Relaxed structures from a DFT study of these cases:
- rutile TiO2 with 1 Y for Ti and 1 Ta for Ti in 16 formula units; lowest arrangement found, stress-free
- anatase TiO2 with 1 Y for Ti and 1 Ta for Ti in 16 formula units; lowest arrangement found, stress-free
- α-PbO2-type TiO2 with 1 Y for Ti and 1 Ta for Ti in 16 formula units; lowest arrangement found, stress-free

They can include metastable forms, forms that only their symmetry keeps from distorting, and reference structures, such as a clean host or a free molecule. Many lattices were held, and may come from another functional. Learned potentials proposed many of the starting structures, and made any amorphous part.

A crystal, started in the rutile structure (TaTi14YO32), loosely relaxed in PBEsol with the lattice free:
{"group": "Cm", "cell": {"a": 11.95, "b": 13.149, "c": 8.844, "beta": 132.46}, "sites": [["O", "2a", 0.0943, 0.5, 0.1994], ["O", "2a", 0.1116, 0, 0.199], ["O", "2a", 0.1177, 0.5, 0.7884], ["O", "2a", 0.1536, 0, 0.8035], ["O", "2a", 0.3358, 0.5, 0.2026], ["O", "2a", 0.351, 0, 0.2002], ["O", "2a", 0.3965, 0, 0.8044], ["O", "2a", 0.4163, 0.5, 0.7881], ["O", "4b", 0.0963, 0.2475, 0.6968], ["O", "4b", 0.119, 0.0979, 0.4926], ["O", "4b", 0.1234, 0.1528, 0.0036], ["O", "4b", 0.1255, 0.3476, 0.0045], ["O", "4b", 0.1324, 0.4039, 0.5173], ["O", "4b", 0.1514, 0.2531, 0.309], ["O", "4b", 0.3468, 0.2483, 0.6965], ["O", "4b", 0.372, 0.1003, 0.4979], ["O", "4b", 0.3727, 0.4018, 0.4961], ["O", "4b", 0.374, 0.1482, 0.0018], ["O", "4b", 0.3749, 0.3352, 0.0026], ["O", "4b", 0.4038, 0.2469, 0.3086], ["Ta", "2a", 0.2494, 0, 0.4953], ["Ti", "2a", 0.0051, 0.5, 0.5005], ["Ti", "2a", 0.1209, 0.5, 0.0041], ["Ti", "2a", 0.1277, 0, 0.9945], ["Ti", "2a", 0.2524, 0.5, 0.4983], ["Ti", "2a", 0.3735, 0, 0.0025], ["Ti", "2a", 0.4908, 0.5, 0.4899], ["Ti", "4b", 0.0082, 0.2524, 0.0035], ["Ti", "4b", 0.1336, 0.2506, 0.5038], ["Ti", "4b", 0.258, 0.2447, 0.004], ["Ti", "4b", 0.3835, 0.2515, 0.5023], ["Y", "2a", 0.3611, 0.5, 0.9758]]}

A crystal, started in the rutile structure (TaTi14YO32), loosely relaxed in PBEsol with the lattice free:
{"group": "Fmm2", "cell": {"a": 13.061, "b": 13.142, "c": 11.981}, "sites": [["O", "8c", 0, 0.1483, 0.4974], ["O", "8c", 0, 0.1528, 0.7466], ["O", "8c", 0, 0.1529, 0.2463], ["O", "8c", 0, 0.1652, 0.9975], ["O", "8d", 0.0988, 0, 0.3753], ["O", "8d", 0.0993, 0, 0.6162], ["O", "8d", 0.1023, 0, 0.1426], ["O", "8d", 0.1042, 0, 0.8558], ["O", "16e", 0.1523, 0.2471, 0.3726], ["O", "16e", 0.1524, 0.2482, 0.6219], ["O", "16e", 0.2444, 0.0975, 0.9977], ["O", "16e", 0.2491, 0.0992, 0.7476], ["Ta", "4a", 0, 0, 0.7411], ["Ti", "4a", 0, 0, 0.252], ["Ti", "4a", 0, 0, 0.4932], ["Ti", "8b", 0.25, 0.25, 0.0072], ["Ti", "8b", 0.25, 0.25, 0.2572], ["Ti", "8c", 0, 0.2419, 0.3799], ["Ti", "8c", 0, 0.2492, 0.1282], ["Ti", "8d", 0.247, 0, 0.1362], ["Ti", "8d", 0.2492, 0, 0.3844], ["Y", "4a", 0, 0, 0.9998]]}

A crystal, started in the rutile structure (TaTi14YO32), loosely relaxed in PBEsol with the lattice free:
{"group": "Cm", "cell": {"a": 11.955, "b": 12.998, "c": 8.91, "beta": 132.1}, "sites": [["O", "2a", 0.0953, 0.5, 0.188], ["O", "2a", 0.0961, 0, 0.1943], ["O", "2a", 0.1464, 0.5, 0.7938], ["O", "2a", 0.164, 0, 0.822], ["O", "2a", 0.3325, 0.5, 0.1639], ["O", "2a", 0.3508, 0, 0.1982], ["O", "2a", 0.4019, 0, 0.8044], ["O", "2a", 0.4027, 0.5, 0.8023], ["O", "4b", 0.0953, 0.2441, 0.6892], ["O", "4b", 0.1208, 0.4013, 0.4972], ["O", "4b", 0.1226, 0.3476, 0.9938], ["O", "4b", 0.1282, 0.1536, 0.0026], ["O", "4b", 0.1446, 0.1032, 0.4979], ["O", "4b", 0.1501, 0.2502, 0.2986], ["O", "4b", 0.348, 0.25, 0.6938], ["O", "4b", 0.3541, 0.3973, 0.4958], ["O", "4b", 0.3722, 0.3474, 0.9924], ["O", "4b", 0.3762, 0.1529, 0.0032], ["O", "4b", 0.3781, 0.0988, 0.4968], ["O", "4b", 0.4023, 0.2569, 0.3026], ["Ta", "2a", 0.1245, 0, 0.0049], ["Ti", "2a", 0.1195, 0.5, 0.9914], ["Ti", "2a", 0.2388, 0.5, 0.4868], ["Ti", "2a", 0.2552, 0, 0.4976], ["Ti", "2a", 0.3565, 0.5, 0.9768], ["Ti", "2a", 0.3768, 0, 0.996], ["Ti", "2a", 0.4972, 0, 0.4917], ["Ti", "4b", 0.0094, 0.2531, 0.0199], ["Ti", "4b", 0.1343, 0.2482, 0.5143], ["Ti", "4b", 0.2624, 0.2536, 0.0211], ["Ti", "4b", 0.3816, 0.2515, 0.514], ["Y", "2a", 0.4972, 0.5, 0.4919]]}

A crystal, started in the rutile structure (TaTi14YO32), relaxed in PBEsol with the lattice free:
{"group": "Cm", "cell": {"a": 11.953, "b": 13.152, "c": 8.844, "beta": 132.46}, "sites": [["O", "2a", 0.1017, 0.5, 0.2031], ["O", "2a", 0.1185, 0, 0.2023], ["O", "2a", 0.125, 0.5, 0.7925], ["O", "2a", 0.1603, 0, 0.8055], ["O", "2a", 0.3416, 0.5, 0.2058], ["O", "2a", 0.3569, 0, 0.2014], ["O", "2a", 0.4037, 0, 0.8067], ["O", "2a", 0.4216, 0.5, 0.7903], ["O", "4b", 0.1021, 0.2482, 0.6989], ["O", "4b", 0.1239, 0.0986, 0.4947], ["O", "4b", 0.1308, 0.1524, 0.0054], ["O", "4b", 0.1332, 0.3472, 0.0069], ["O", "4b", 0.1369, 0.4041, 0.5192], ["O", "4b", 0.1573, 0.2533, 0.311], ["O", "4b", 0.3528, 0.248, 0.6989], ["O", "4b", 0.3771, 0.0993, 0.4996], ["O", "4b", 0.3785, 0.4012, 0.5], ["O", "4b", 0.38, 0.3351, 0.005], ["O", "4b", 0.3809, 0.1481, 0.0039], ["O", "4b", 0.4095, 0.2468, 0.311], ["Ta", "2a", 0.2505, 0, 0.5001], ["Ti", "2a", 0.0047, 0.5, 0.5064], ["Ti", "2a", 0.1276, 0.5, 0.0099], ["Ti", "2a", 0.1328, 0, 0.9981], ["Ti", "2a", 0.2496, 0.5, 0.5014], ["Ti", "2a", 0.3768, 0, 0.0053], ["Ti", "2a", 0.4902, 0.5, 0.4947], ["Ti", "4b", 0.1212, 0.2504, 0.5052], ["Ti", "4b", 0.2471, 0.2476, 0.005], ["Ti", "4b", 0.3712, 0.2519, 0.5041], ["Ti", "4b", 0.4979, 0.2447, 0.0054], ["Y", "2a", 0.3682, 0.5, 0.9809]]}

A crystal, started in the rutile structure (TaTi14YO32), relaxed in r2SCAN+rVV10 with the lattice free:
{"group": "Cm", "cell": {"a": 11.986, "b": 13.124, "c": 8.847, "beta": 132.6}, "sites": [["O", "2a", 0.1006, 0.5, 0.2025], ["O", "2a", 0.1173, 0, 0.2021], ["O", "2a", 0.1232, 0.5, 0.7913], ["O", "2a", 0.1591, 0, 0.8054], ["O", "2a", 0.3414, 0.5, 0.2058], ["O", "2a", 0.3564, 0, 0.2018], ["O", "2a", 0.4027, 0, 0.8067], ["O", "2a", 0.4211, 0.5, 0.7898], ["O", "4b", 0.1011, 0.2479, 0.6988], ["O", "4b", 0.1234, 0.0983, 0.4947], ["O", "4b", 0.1298, 0.1526, 0.0059], ["O", "4b", 0.1325, 0.3471, 0.0072], ["O", "4b", 0.137, 0.4041, 0.5203], ["O", "4b", 0.1567, 0.2534, 0.3117], ["O", "4b", 0.352, 0.2479, 0.6989], ["O", "4b", 0.3761, 0.0997, 0.4994], ["O", "4b", 0.3776, 0.4013, 0.4991], ["O", "4b", 0.3795, 0.3348, 0.0052], ["O", "4b", 0.3799, 0.1481, 0.004], ["O", "4b", 0.4092, 0.2467, 0.3115], ["Ta", "2a", 0.2512, 0, 0.4988], ["Ti", "2a", 0.0053, 0.5, 0.5041], ["Ti", "2a", 0.1269, 0.5, 0.0084], ["Ti", "2a", 0.1322, 0, 0.9976], ["Ti", "2a", 0.2518, 0.5, 0.5007], ["Ti", "2a", 0.3769, 0, 0.0046], ["Ti", "2a", 0.4919, 0.5, 0.4939], ["Ti", "4b", 0.0006, 0.2548, 0.0067], ["Ti", "4b", 0.1235, 0.2506, 0.505], ["Ti", "4b", 0.2497, 0.247, 0.0059], ["Ti", "4b", 0.3745, 0.2519, 0.506], ["Y", "2a", 0.3664, 0.5, 0.9785]]}

A crystal, started in the rutile structure (TaTi14YO32), relaxed in LDA with the lattice free:
{"group": "Cm", "cell": {"a": 11.854, "b": 13.019, "c": 8.767, "beta": 132.5}, "sites": [["O", "2a", 0.0993, 0.5, 0.2027], ["O", "2a", 0.1133, 0, 0.1993], ["O", "2a", 0.1194, 0.5, 0.7896], ["O", "2a", 0.1577, 0, 0.8041], ["O", "2a", 0.3418, 0.5, 0.2037], ["O", "2a", 0.356, 0, 0.2022], ["O", "2a", 0.4016, 0, 0.8063], ["O", "2a", 0.4216, 0.5, 0.7878], ["O", "4b", 0.1007, 0.2479, 0.7], ["O", "4b", 0.123, 0.0987, 0.496], ["O", "4b", 0.1291, 0.1526, 0.0075], ["O", "4b", 0.1326, 0.3472, 0.009], ["O", "4b", 0.138, 0.4041, 0.523], ["O", "4b", 0.156, 0.2535, 0.3126], ["O", "4b", 0.3522, 0.248, 0.6998], ["O", "4b", 0.375, 0.1, 0.4977], ["O", "4b", 0.3763, 0.4012, 0.4972], ["O", "4b", 0.3791, 0.1484, 0.0042], ["O", "4b", 0.3795, 0.3354, 0.0063], ["O", "4b", 0.4094, 0.2463, 0.3124], ["Ta", "2a", 0.25, 0, 0.497], ["Ti", "2a", 0.0043, 0.5, 0.5018], ["Ti", "2a", 0.127, 0.5, 0.0094], ["Ti", "2a", 0.1324, 0, 0.9987], ["Ti", "2a", 0.2512, 0.5, 0.499], ["Ti", "2a", 0.3753, 0, 0.0017], ["Ti", "2a", 0.4918, 0.5, 0.4924], ["Ti", "4b", 0.0041, 0.2539, 0.0076], ["Ti", "4b", 0.1275, 0.2506, 0.5071], ["Ti", "4b", 0.2534, 0.2465, 0.0074], ["Ti", "4b", 0.3774, 0.252, 0.5059], ["Y", "2a", 0.3612, 0.5, 0.9693]]}

A crystal, started in the columbite structure (TaTi14YO32), loosely relaxed in PBEsol with the lattice free:
{"group": "C2", "cell": {"a": 9.209, "b": 11.062, "c": 9.854, "beta": 90.7}, "sites": [["O", "4c", 0.1113, 0.4432, 0.9211], ["O", "4c", 0.112, 0.0609, 0.1645], ["O", "4c", 0.1125, 0.0588, 0.6682], ["O", "4c", 0.113, 0.9428, 0.9132], ["O", "4c", 0.1141, 0.9444, 0.4159], ["O", "4c", 0.1157, 0.5648, 0.1638], ["O", "4c", 0.1193, 0.4387, 0.409], ["O", "4c", 0.1229, 0.5547, 0.6854], ["O", "4c", 0.1243, 0.3133, 0.6657], ["O", "4c", 0.1277, 0.8055, 0.658], ["O", "4c", 0.1325, 0.1961, 0.9199], ["O", "4c", 0.135, 0.694, 0.9165], ["O", "4c", 0.1385, 0.192, 0.4139], ["O", "4c", 0.1396, 0.814, 0.1619], ["O", "4c", 0.1397, 0.3132, 0.165], ["O", "4c", 0.159, 0.706, 0.3994], ["Ta", "2b", 0, 0.0896, 0.5], ["Ti", "2a", 0, 0.0906, 0], ["Ti", "2a", 0, 0.5916, 0], ["Ti", "4c", 0.0005, 0.9085, 0.7538], ["Ti", "4c", 0.0018, 0.4147, 0.2484], ["Ti", "4c", 0.2455, 0.3429, 0.0021], ["Ti", "4c", 0.2471, 0.1671, 0.7577], ["Ti", "4c", 0.2472, 0.3402, 0.504], ["Ti", "4c", 0.2483, 0.6634, 0.7573], ["Y", "2b", 0, 0.6023, 0.5]]}

A crystal, started in the columbite structure (TaTi14YO32), loosely relaxed in PBEsol with the lattice free:
{"group": "C2", "cell": {"a": 9.206, "b": 11.059, "c": 9.857, "beta": 90.73}, "sites": [["O", "4c", 0.1103, 0.5555, 0.1669], ["O", "4c", 0.111, 0.9403, 0.4211], ["O", "4c", 0.1116, 0.5575, 0.6647], ["O", "4c", 0.1136, 0.4394, 0.4125], ["O", "4c", 0.1146, 0.4404, 0.9155], ["O", "4c", 0.1184, 0.935, 0.9104], ["O", "4c", 0.1185, 0.0609, 0.6649], ["O", "4c", 0.1229, 0.0512, 0.1859], ["O", "4c", 0.1256, 0.8083, 0.1683], ["O", "4c", 0.1293, 0.3017, 0.1564], ["O", "4c", 0.1327, 0.6923, 0.4203], ["O", "4c", 0.1359, 0.6861, 0.9162], ["O", "4c", 0.1374, 0.1925, 0.414], ["O", "4c", 0.1378, 0.3115, 0.66], ["O", "4c", 0.1388, 0.8097, 0.6657], ["O", "4c", 0.1582, 0.2028, 0.8984], ["Ta", "2b", 0, 0.0891, 0.5], ["Ti", "2a", 0, 0.5847, 0], ["Ti", "2b", 0, 0.5865, 0.5], ["Ti", "4c", 0.0016, 0.4062, 0.7499], ["Ti", "4c", 0.0038, 0.9103, 0.7523], ["Ti", "4c", 0.2368, 0.6634, 0.2526], ["Ti", "4c", 0.2438, 0.6597, 0.7527], ["Ti", "4c", 0.2482, 0.8393, 0.5027], ["Ti", "4c", 0.2498, 0.3361, 0.9957], ["Y", "2a", 0, 0.0993, 0]]}

A crystal, started in the columbite structure (32 O, 1 Ta, 14 Ti and 1 Y atoms), loosely relaxed in PBEsol with the lattice free:
48
Lattice="4.5983 5.5268 0.0337 4.6086 -5.5353 0.0189 -0.0568 -0.0133 -9.852" pbc="T T T"
O 3.067 -3.317 -9.576
O 8.067 -0.734 -9.472
O 3.499 -0.666 -9.424
O 3.291 2.052 -9.423
Y 4.608 -4.439 -8.65
Ti 2.177 -1.799 -8.739
Ti 4.505 0.922 -8.615
Ti 6.903 -1.811 -8.494
O 5.787 2.071 -7.752
O 1.061 -0.722 -7.719
O 5.631 -0.664 -7.739
O 6.029 -3.298 -7.58
O 3.368 -2.191 -7.045
O 3.552 0.612 -6.947
O 3.414 3.436 -6.926
O 8.073 0.559 -6.788
Ti 4.575 -1.032 -6.142
Ti 2.346 1.779 -6.083
Ta 6.843 1.811 -6.099
Ti 4.6 4.566 -6.092
O 5.847 -2.081 -5.254
O 5.601 0.622 -5.265
O 1.041 0.682 -5.295
O 5.866 3.428 -5.267
O 3.348 -3.413 -4.499
O 3.532 -0.666 -4.524
O 3.358 2.128 -4.453
O 8.146 -0.662 -4.436
Ti 4.629 -4.552 -3.654
Ti 6.893 -1.774 -3.66
Ti 2.301 -1.757 -3.627
Ti 4.548 0.96 -3.615
O 1.01 -0.651 -2.92
O 5.815 2.123 -2.864
O 5.842 -3.421 -2.829
O 5.632 -0.67 -2.79
O 3.327 -2.082 -2.06
O 3.557 0.64 -2.046
O 8.136 0.672 -2.02
O 3.301 3.428 -2.049
Ti 4.636 -1.037 -1.177
Ti 2.311 1.792 -1.233
Ti 6.827 1.768 -1.234
Ti 4.531 4.56 -1.237
O 1.163 0.554 -0.601
O 5.616 0.601 -0.379
O 5.747 3.425 -0.405
O 5.787 -2.215 -0.264

A crystal, started in the columbite structure (32 O, 1 Ta, 14 Ti and 1 Y atoms), loosely relaxed in PBEsol with the lattice free:
48
Lattice="4.6141 5.5438 0.0191 4.594 -5.5271 0.0263 -0.049 0.0065 -9.8437" pbc="T T T"
O 3.233 -3.464 -9.447
O 3.453 -0.678 -9.431
O 8.083 -0.642 -9.406
O 3.234 2.096 -9.419
Ti 2.138 -1.769 -8.692
Ti 4.54 -4.507 -8.597
Ti 6.846 -1.776 -8.559
Ti 4.468 0.939 -8.628
O 5.666 -0.575 -7.905
O 0.943 -0.639 -7.789
O 5.664 2.095 -7.768
O 5.709 -3.356 -7.659
O 3.068 -2.239 -7.145
O 3.438 0.706 -7.021
O 3.29 3.455 -6.955
O 8.09 0.639 -6.936
Y 4.507 -1.104 -6.098
Ti 2.262 1.789 -6.076
Ta 6.784 1.805 -6.147
Ti 4.544 4.559 -6.13
O 0.994 0.636 -5.305
O 5.804 3.442 -5.284
O 5.603 0.673 -5.188
O 5.998 -2.248 -5.125
O 3.354 -3.349 -4.586
O 8.121 -0.627 -4.475
O 3.387 2.081 -4.461
O 3.383 -0.586 -4.281
Ti 4.594 -4.553 -3.642
Ti 2.238 -1.788 -3.584
Ti 6.923 -1.787 -3.613
Ti 4.522 0.965 -3.556
O 5.814 -3.466 -2.778
O 5.608 -0.699 -2.801
O 0.964 -0.648 -2.834
O 5.836 2.089 -2.813
O 3.302 -2.133 -2.019
O 3.512 0.65 -1.955
O 8.115 0.648 -2.039
O 3.335 3.385 -1.999
Ti 4.588 -1.024 -1.197
Ti 2.259 1.784 -1.181
Ti 6.848 1.754 -1.193
Ti 4.527 4.56 -1.195
O 5.813 -2.129 -0.35
O 1.009 0.642 -0.353
O 5.593 0.64 -0.414
O 5.785 3.393 -0.414

A crystal, started in the columbite structure (32 O, 1 Ta, 14 Ti and 1 Y atoms), loosely relaxed in PBEsol with the lattice free:
48
Lattice="4.6128 5.5399 0.027 4.5934 -5.5238 0.0402 -0.0724 0.0118 -9.8498" pbc="T T T"
O 3.271 -3.415 -9.442
O 3.466 -0.647 -9.421
O 8.119 -0.587 -9.409
O 3.256 2.148 -9.429
Ti 2.131 -1.741 -8.642
Ti 6.909 -1.722 -8.58
Ti 4.537 1.028 -8.616
Ti 4.529 -4.481 -8.541
O 5.705 -0.51 -7.971
O 0.957 -0.576 -7.782
O 5.704 2.158 -7.769
O 5.715 -3.28 -7.638
O 3.074 -2.203 -7.118
O 3.473 0.754 -7.026
O 3.303 3.509 -6.962
O 8.102 0.702 -6.917
Y 4.593 -1.081 -6.188
Ti 6.856 1.874 -6.169
Ti 2.26 1.837 -6.135
Ti 4.565 4.596 -6.095
O 1.028 0.677 -5.319
O 5.824 3.489 -5.258
O 5.679 0.721 -5.229
O 6.013 -2.211 -5.1
O 3.374 -3.324 -4.577
O 3.412 2.142 -4.491
O 8.157 -0.586 -4.439
O 3.467 -0.56 -4.338
Ti 4.593 -4.465 -3.67
Ti 2.271 -1.761 -3.646
Ti 6.947 -1.759 -3.591
Ta 4.612 0.982 -3.602
O 5.862 -3.42 -2.768
O 1.036 -0.617 -2.845
O 5.648 -0.644 -2.794
O 5.901 2.155 -2.8
O 3.358 -2.081 -2.029
O 3.546 0.679 -1.961
O 8.167 0.7 -2.027
O 3.4 3.424 -2.017
Ti 2.259 1.827 -1.161
Ti 4.608 4.594 -1.223
Ti 4.575 -0.996 -1.13
Ti 6.936 1.803 -1.139
O 5.865 -2.093 -0.354
O 5.638 0.698 -0.427
O 5.843 3.436 -0.401
O 1.051 0.683 -0.346

A crystal, started in the columbite structure (32 O, 1 Ta, 14 Ti and 1 Y atoms), relaxed in PBEsol with the lattice free:
48
Lattice="4.6037 5.5313 0.0329 4.5943 -5.5236 0.0358 -0.0741 0.0026 -9.8567" pbc="T T T"
O 3.232 2.092 -9.495
O 3.241 -3.423 -9.433
O 8.05 -0.679 -9.412
O 3.504 -0.622 -9.439
Ti 4.516 -4.551 -8.62
Ti 2.273 -1.773 -8.62
Ti 6.754 -1.783 -8.632
Ta 4.522 1.034 -8.554
O 1.08 -0.571 -7.989
O 5.684 -3.424 -7.764
O 5.55 -0.605 -7.763
O 5.741 2.214 -7.645
O 3.114 3.262 -7.172
O 3.302 -2.067 -6.957
O 8.054 0.714 -6.998
O 3.467 0.637 -6.943
Ti 2.171 1.843 -6.163
Ti 4.533 -0.981 -6.071
Y 4.56 4.423 -6.145
Ti 6.943 1.8 -5.994
O 5.828 -2.078 -5.288
O 1.052 0.699 -5.253
O 5.623 0.656 -5.287
O 6.028 3.295 -5.115
O 3.38 2.193 -4.589
O 3.422 -3.435 -4.466
O 3.552 -0.624 -4.474
O 8.037 -0.567 -4.286
Ti 4.593 1.037 -3.681
Ti 4.595 -4.589 -3.616
Ti 2.319 -1.789 -3.62
Ti 6.888 -1.783 -3.613
O 5.85 -3.425 -2.824
O 1.042 -0.681 -2.832
O 5.617 -0.64 -2.817
O 5.858 2.084 -2.779
O 3.548 0.659 -2.068
O 3.361 -2.136 -1.993
O 3.339 3.414 -2.043
O 8.156 0.661 -1.943
Ti 2.249 1.762 -1.277
Ti 4.606 -0.97 -1.244
Ti 6.936 1.801 -1.179
Ti 4.592 4.516 -1.174
O 1.023 0.655 -0.456
O 5.805 -2.125 -0.403
O 5.657 0.655 -0.326
O 5.842 3.409 -0.339

A crystal, started in the columbite structure (32 O, 1 Ta, 14 Ti and 1 Y atoms), loosely relaxed in r2SCAN+rVV10 with the lattice free:
48
Lattice="4.6023 5.5299 0.0338 4.5945 -5.5234 0.0357 -0.0749 0.0017 -9.8694" pbc="T T T"
O 3.5 -0.618 -9.453
O 3.233 2.091 -9.511
O 3.242 -3.421 -9.445
O 8.046 -0.679 -9.425
Ti 4.513 -4.555 -8.63
Ti 2.273 -1.77 -8.632
Ti 6.747 -1.784 -8.644
Ta 4.519 1.039 -8.564
O 1.085 -0.569 -7.994
O 5.674 -3.422 -7.773
O 5.55 -0.601 -7.772
O 5.732 2.218 -7.65
O 3.11 3.252 -7.191
O 3.302 -2.072 -6.964
O 3.463 0.634 -6.957
O 8.046 0.704 -7.007
Ti 2.165 1.838 -6.171
Y 4.557 4.404 -6.15
Ti 4.533 -0.98 -6.08
Ti 6.948 1.798 -6.003
O 5.825 -2.081 -5.296
O 1.058 0.691 -5.258
O 5.625 0.653 -5.291
O 6.028 3.286 -5.11
O 3.386 2.202 -4.602
O 3.432 -3.429 -4.475
O 3.551 -0.619 -4.482
O 8.03 -0.562 -4.293
Ti 4.594 1.041 -3.688
Ti 4.595 -4.59 -3.622
Ti 2.322 -1.787 -3.623
Ti 6.886 -1.779 -3.616
O 5.848 -3.422 -2.828
O 1.045 -0.678 -2.833
O 5.619 -0.636 -2.816
O 5.857 2.086 -2.778
O 3.543 0.656 -2.074
O 3.365 -2.139 -1.996
O 3.341 3.408 -2.048
O 8.152 0.657 -1.947
Ti 2.248 1.759 -1.279
Ti 4.605 -0.969 -1.244
Ti 6.935 1.797 -1.178
Ti 4.591 4.513 -1.175
O 1.025 0.651 -0.454
O 5.8 -2.129 -0.402
O 5.657 0.652 -0.321
O 5.837 3.402 -0.335

A crystal, started in the columbite structure (32 O, 1 Ta, 14 Ti and 1 Y atoms), loosely relaxed in LDA with the lattice free:
48
Lattice="4.5709 5.4693 0.0386 4.5615 -5.4615 0.0413 -0.0861 0.0024 -9.7841" pbc="T T T"
O 3.203 -3.384 -9.353
O 3.468 -0.607 -9.358
O 3.186 2.073 -9.439
O 7.977 -0.666 -9.334
Ti 6.681 -1.766 -8.567
Ti 4.472 -4.513 -8.549
Ti 2.251 -1.762 -8.548
Ta 4.47 1.046 -8.478
O 1.06 -0.56 -7.925
O 5.628 -3.376 -7.699
O 5.5 -0.591 -7.698
O 5.698 2.199 -7.561
O 3.104 3.194 -7.146
O 3.271 -2.053 -6.897
O 3.43 0.613 -6.881
O 7.988 0.69 -6.935
Ti 2.14 1.821 -6.119
Y 4.515 4.35 -6.093
Ti 4.495 -0.965 -6.023
Ti 6.898 1.783 -5.937
O 5.79 -2.055 -5.25
O 5.577 0.644 -5.244
O 1.038 0.678 -5.215
O 5.98 3.255 -5.059
O 3.355 2.179 -4.566
O 3.4 -3.381 -4.424
O 3.526 -0.607 -4.432
O 7.973 -0.551 -4.247
Ti 4.56 1.029 -3.653
Ti 4.555 -4.55 -3.585
Ti 2.307 -1.772 -3.584
Ti 6.829 -1.769 -3.582
O 5.804 -3.379 -2.807
O 1.031 -0.669 -2.805
O 5.572 -0.623 -2.795
O 5.817 2.065 -2.745
O 3.334 -2.111 -1.964
O 3.522 0.65 -2.05
O 3.31 3.373 -2.031
O 8.097 0.648 -1.915
Ti 2.224 1.748 -1.273
Ti 4.568 -0.941 -1.227
Ti 6.882 1.786 -1.156
Ti 4.555 4.467 -1.159
O 1.009 0.642 -0.453
O 5.761 -2.103 -0.399
O 5.611 0.646 -0.311
O 5.796 3.363 -0.315
